Relaxed crystal structures

In2AlO4 (P63/mmc), relaxed in r2SCAN:
{"group": "P6_3/mmc", "cell": {"a": 3.251, "c": 18.175}, "sites": [["In", "4f", "1/3", "2/3", 0.0832], ["Al", "2b", 0, 0, 0.25], ["O", "2a", 0, 0, 0], ["O", "2c", "1/3", "2/3", 0.25], ["O", "4e", 0, 0, 0.1456]]}

In2AlO4 (R-3m), relaxed in r2SCAN:
{"group": "R-3m", "cell": {"a": 3.257, "c": 55.108}, "sites": [["In", "3a", 0, 0, 0], ["In", "6c", 0, 0, 0.1076], ["In", "3b", 0, 0, 0.5], ["Al", "6c", 0, 0, 0.3871], ["O", "6c", 0, 0, 0.353], ["O", "6c", 0, 0, 0.0538], ["O", "6c", 0, 0, 0.4212], ["O", "6c", 0, 0, 0.2052]]}

In2AlO4 (R-3m), relaxed in r2SCAN:
{"group": "R-3m", "cell": {"a": 3.248, "c": 55.728}, "sites": [["In", "3a", 0, 0, 0], ["In", "6c", 0, 0, 0.1066], ["In", "3b", 0, 0, 0.5], ["Al", "6c", 0, 0, 0.28], ["O", "6c", 0, 0, 0.3138], ["O", "6c", 0, 0, 0.0533], ["O", "6c", 0, 0, 0.2463], ["O", "6c", 0, 0, 0.4598]]}

In2AlO4 (Cmcm), relaxed in r2SCAN:
{"group": "Cmcm", "cell": {"a": 6.213, "b": 10.581, "c": 23.42}, "sites": [["Al", "8f", 0, 0.8219, 0.1096], ["In", "16h", 0.2558, 0.0785, 0.1078], ["Al", "8f", 0, 0.3286, 0.025], ["In", "8f", 0, 0.3252, 0.1912], ["In", "4a", 0, 0, 0], ["In", "4c", 0, 0.673, 0.25], ["O", "8f", 0, 0.1678, 0.0518], ["O", "16h", 0.2583, 0.9099, 0.0496], ["O", "8f", 0, 0.5091, 0.1609], ["O", "16h", 0.2268, 0.7539, 0.149], ["O", "8f", 0, 0.6823, 0.0534], ["O", "8f", 0, 0.9772, 0.1403]]}

In2AlO4 (P-1), relaxed in r2SCAN:
{"group": "P-1", "cell": {"a": 6.786, "b": 3.149, "c": 9.923, "alpha": 89.72, "beta": 120.41, "gamma": 76.8}, "sites": [["In", "1a", 0, 0, 0], ["In", "1d", 0.5, 0, 0], ["In", "2i", 0.5414, 0.2364, 0.3595], ["Al", "2i", 0.9823, 0.4982, 0.3118], ["O", "2i", 0.2906, 0.3505, 0.4592], ["O", "2i", 0.3745, 0.8221, 0.2003], ["O", "2i", 0.8593, 0.0593, 0.3271], ["O", "2i", 0.94, 0.5291, 0.1217]]}

In2AlO4 (P-1), relaxed in r2SCAN:
{"group": "P-1", "cell": {"a": 6.798, "b": 6.295, "c": 9.944, "alpha": 89.77, "beta": 120.48, "gamma": 76.91}, "sites": [["In", "2i", -0.0212, 0.2534, -0.0047], ["In", "2i", 0.4783, 0.2523, 0.0133], ["In", "2i", 0.5451, 0.3654, 0.3653], ["In", "2i", 0.542, 0.8686, 0.3564], ["Al", "2i", 0.9799, 0.5003, 0.3105], ["Al", "2i", 0.9839, 0.9994, 0.3114], ["O", "2i", 0.288, 0.424, 0.4571], ["O", "2i", 0.2917, 0.9277, 0.4601], ["O", "2i", 0.3711, 0.1655, 0.1974], ["O", "2i", 0.3792, 0.6539, 0.2068], ["O", "2i", 0.8586, 0.2795, 0.3257], ["O", "2i", 0.8611, 0.7806, 0.3282], ["O", "2i", 0.951, 0.0068, 0.1251], ["O", "2i", 0.9326, 0.5211, 0.1183]]}

In2AlO4 (P-3m1), relaxed in r2SCAN:
{"group": "P-3m1", "cell": {"a": 3.249, "c": 92.893}, "sites": [["In", "1a", 0, 0, 0], ["In", "2c", 0, 0, 0.0639], ["In", "2c", 0, 0, 0.1279], ["In", "2c", 0, 0, 0.1918], ["In", "2c", 0, 0, 0.2558], ["In", "2c", 0, 0, 0.3197], ["In", "2d", "1/3", "2/3", 0.3557], ["In", "2c", 0, 0, 0.3918], ["In", "2d", "2/3", "1/3", 0.4279], ["In", "2d", "1/3", "2/3", 0.4639], ["In", "1b", 0, 0, 0.5], ["Al", "2d", "2/3", "1/3", 0.032], ["Al", "2d", "1/3", "2/3", 0.0959], ["Al", "2d", "2/3", "1/3", 0.1598], ["Al", "2d", "1/3", "2/3", 0.2238], ["Al", "2d", "2/3", "1/3", 0.2877], ["O", "2c", 0, 0, 0.032], ["O", "2c", 0, 0, 0.0959], ["O", "2c", 0, 0, 0.1598], ["O", "2c", 0, 0, 0.2238], ["O", "2c", 0, 0, 0.2877], ["O", "2d", "2/3", "1/3", 0.0117], ["O", "2d", "2/3", "1/3", 0.0522], ["O", "2d", "1/3", "2/3", 0.0757], ["O", "2d", "1/3", "2/3", 0.1161], ["O", "2d", "2/3", "1/3", 0.1396], ["O", "2d", "2/3", "1/3", 0.1801], ["O", "2d", "1/3", "2/3", 0.2036], ["O", "2d", "1/3", "2/3", 0.244], ["O", "2d", "2/3", "1/3", 0.2675], ["O", "2d", "2/3", "1/3", 0.308], ["O", "2d", "1/3", "2/3", 0.3316], ["O", "2d", "1/3", "2/3", 0.3799], ["O", "2d", "2/3", "1/3", 0.4037], ["O", "2d", "2/3", "1/3", 0.452], ["O", "2c", 0, 0, 0.4758]]}

In2AlO4 (P2/m), relaxed in r2SCAN:
{"group": "P2/m", "cell": {"a": 5.713, "b": 3.287, "c": 45.836, "beta": 87.61}, "sites": [["In", "1a", 0, 0, 0], ["In", "1e", 0.5, 0.5, 0], ["In", "2m", -0.0403, 0, 0.1285], ["In", "2n", 0.4544, 0.5, 0.1279], ["In", "2m", -0.0856, 0, 0.2644], ["In", "2n", 0.4085, 0.5, 0.2651], ["In", "2m", -0.1313, 0, 0.3928], ["In", "2n", 0.3689, 0.5, 0.3931], ["In", "2m", 0.5115, 0, 0.4653], ["In", "2n", 0.0112, 0.5, 0.4652], ["In", "2m", 0.6107, 0, 0.1965], ["Al", "2n", 0.1039, 0.5, 0.1965], ["Al", "2m", 0.3117, 0, 0.064], ["Al", "2n", 0.8128, 0.5, 0.0642], ["Al", "2m", 0.2233, 0, 0.329], ["Al", "2n", 0.7243, 0.5, 0.3287], ["O", "2m", 0.3257, 0, 0.0233], ["O", "2n", 0.8249, 0.5, 0.0233], ["O", "2m", -0.0201, 0, 0.0639], ["O", "2n", 0.4785, 0.5, 0.0643], ["O", "2m", 0.2965, 0, 0.1049], ["O", "2n", 0.7996, 0.5, 0.1049], ["O", "2m", 0.6181, 0, 0.1504], ["O", "2n", 0.1117, 0.5, 0.1531], ["O", "2m", -0.0282, 0, 0.1965], ["O", "2n", 0.4077, 0.5, 0.1965], ["O", "2m", 0.5873, 0, 0.2426], ["O", "2n", 0.0827, 0.5, 0.2398], ["O", "2m", 0.2352, 0, 0.2881], ["O", "2n", 0.7385, 0.5, 0.2881], ["O", "2m", -0.1087, 0, 0.3291], ["O", "2n", 0.3901, 0.5, 0.3287], ["O", "2m", 0.2105, 0, 0.3698], ["O", "2n", 0.7087, 0.5, 0.3697], ["O", "2m", 0.528, 0, 0.4169], ["O", "2n", 0.0272, 0.5, 0.4167]]}

In2AlO4 (C2/m), relaxed in r2SCAN:
{"group": "C2/m", "cell": {"a": 12.728, "b": 3.231, "c": 12.221, "beta": 119.92}, "sites": [["In", "4i", 0.0276, 0, 0.1234], ["In", "4i", 0.7814, 0, 0.3963], ["Al", "4i", 0.4841, 0, 0.3396], ["O", "4i", 0.6408, 0, 0.4611], ["O", "4i", 0.2026, 0, 0.2729], ["O", "4i", 0.9314, 0, 0.3571], ["O", "4i", 0.4703, 0, 0.1887]]}

In2AlO4 (P21/m), relaxed in r2SCAN:
{"group": "P2_1/m", "cell": {"a": 9.71, "b": 3.395, "c": 11.207, "beta": 103.93}, "sites": [["In", "2e", 0.0923, 0.25, 0.4231], ["In", "2e", 0.2473, 0.25, 0.7594], ["In", "2e", 0.6379, 0.25, 0.9676], ["In", "2e", 0.7183, 0.25, 0.7461], ["Al", "2e", 0.0005, 0.25, 0.1002], ["Al", "2e", 0.5896, 0.25, 0.4409], ["O", "2e", 0.0572, 0.25, 0.6064], ["O", "2e", 0.1428, 0.25, 0.2487], ["O", "2e", 0.4007, 0.25, 0.9346], ["O", "2e", 0.4942, 0.25, 0.5805], ["O", "2e", 0.6593, 0.25, 0.3071], ["O", "2e", 0.7562, 0.25, 0.557], ["O", "2e", 0.8356, 0.25, 0.1428], ["O", "2e", 0.9475, 0.25, 0.9262]]}
